Relaxed surfaces of ScBiO4 (P2/c)

Miller indices refer to the conventional cell with roughly a = 4.9 Å, b = 5.8 Å, c = 5.3 Å, beta = 89.5°. A slab's termination, or an adsorbate's site, needn't be the most stable one. Unless it was free, the lattice is the bulk crystal's, which may come from another functional.

A (100) slab (4 Bi, 16 O and 4 Sc atoms), relaxed in r2SCAN:
24
Lattice="5.3237 0 0 0 5.8034 0 0 0 24.7042" pbc="T T F"
Bi 4.226 4.682 6.158
O 2.262 4.128 6.922
O 4.365 0.567 7.185
O 2.34 2.705 7.288
O 4.951 3.512 7.633
Sc 3.973 1.937 8.534
Sc 1.278 3.806 8.778
O 0.391 2.199 9.694
O 3.03 3.443 9.821
O 2.913 0.549 9.881
O 0.333 5.155 10.032
Bi 1.239 1.001 11.117
Bi 3.858 4.804 11.087
O 4.764 0.65 12.172
O 2.185 5.257 12.324
O 2.068 2.364 12.382
O 4.706 3.606 12.511
Sc 3.818 2 13.426
Sc 1.124 3.868 13.67
O 0.146 2.293 14.57
O 2.756 3.1 14.916
O 0.733 5.238 15.02
O 2.835 1.677 15.282
Bi 0.871 1.124 16.047

A (100) slab with H added as an adsorbate (4 Bi, 1 H, 16 O and 4 Sc atoms, net moment 1 μB), relaxed in r2SCAN with the first 7 atoms held:
25
Lattice="5.3237 0 0 0 5.8034 0 0 0 24.7042" pbc="T T F"
Bi 4.226 4.682 6.158
O 2.262 4.128 6.922
O 4.365 0.567 7.185
O 2.34 2.705 7.288
O 4.951 3.512 7.633
Sc 3.973 1.937 8.534
Sc 1.278 3.806 8.778
O 0.393 2.203 9.696
O 3.022 3.436 9.827
O 2.919 0.548 9.88
O 0.334 5.166 10.021
Bi 1.246 1.007 11.118
Bi 3.87 4.797 11.081
O 4.778 0.63 12.193
O 2.186 5.239 12.291
O 2.093 2.299 12.439
O 4.743 3.528 12.436
Sc 3.859 1.997 13.484
Sc 1.124 3.918 13.609
O 0.242 2.324 14.638
O 2.925 3.54 14.657
O 0.506 5.245 14.915
O 3.032 1.243 15.455
H 3.245 2.129 15.809
Bi 0.915 1.003 16.034

A (100) slab with H added as an adsorbate (4 Bi, 1 H, 16 O and 4 Sc atoms, net moment 1 μB), relaxed in r2SCAN with the first 7 atoms held:
25
Lattice="5.3237 0 0 0 5.8034 0 0 0 24.7042" pbc="T T F"
Bi 4.226 4.682 6.158
O 2.262 4.128 6.922
O 4.365 0.567 7.185
O 2.34 2.705 7.288
O 4.951 3.512 7.633
Sc 3.973 1.937 8.534
Sc 1.278 3.806 8.778
O 0.385 2.217 9.714
O 3.023 3.43 9.822
O 2.925 0.554 9.889
O 0.318 5.18 9.996
Bi 1.247 1.003 11.114
Bi 3.874 4.782 11.083
O 4.79 0.614 12.204
O 2.139 5.193 12.23
O 2.082 2.31 12.445
O 4.701 3.563 12.504
Sc 3.84 1.892 13.545
Sc 1.125 3.889 13.572
O 0.177 2.361 14.639
O 2.732 3.243 14.845
O 2.994 0.52 14.891
O 0.805 5.333 15.049
H 3.148 4.039 15.206
Bi 1.412 1.344 15.935

A (100) slab (4 Bi, 16 O and 4 Sc atoms), relaxed in r2SCAN with the first 7 atoms held:
24
Lattice="5.3237 0 0 0 5.8034 0 0 0 24.7042" pbc="T T F"
Bi 4.226 4.682 6.158
O 2.262 4.128 6.922
O 4.365 0.567 7.185
O 2.34 2.705 7.288
O 4.951 3.512 7.633
Sc 3.973 1.937 8.534
Sc 1.278 3.806 8.778
O 0.379 2.223 9.715
O 3.026 3.435 9.821
O 2.923 0.563 9.893
O 0.307 5.187 9.987
Bi 1.233 0.995 11.107
Bi 3.876 4.786 11.086
O 4.78 0.622 12.226
O 2.13 5.164 12.194
O 2.047 2.299 12.45
O 4.7 3.573 12.53
Sc 3.815 1.96 13.56
Sc 1.183 3.872 13.583
O 1.477 5.701 14.748
O 0.029 2.476 14.783
O 2.921 0.325 14.854
O 2.605 3.085 14.853
Bi 1.533 1.702 15.96
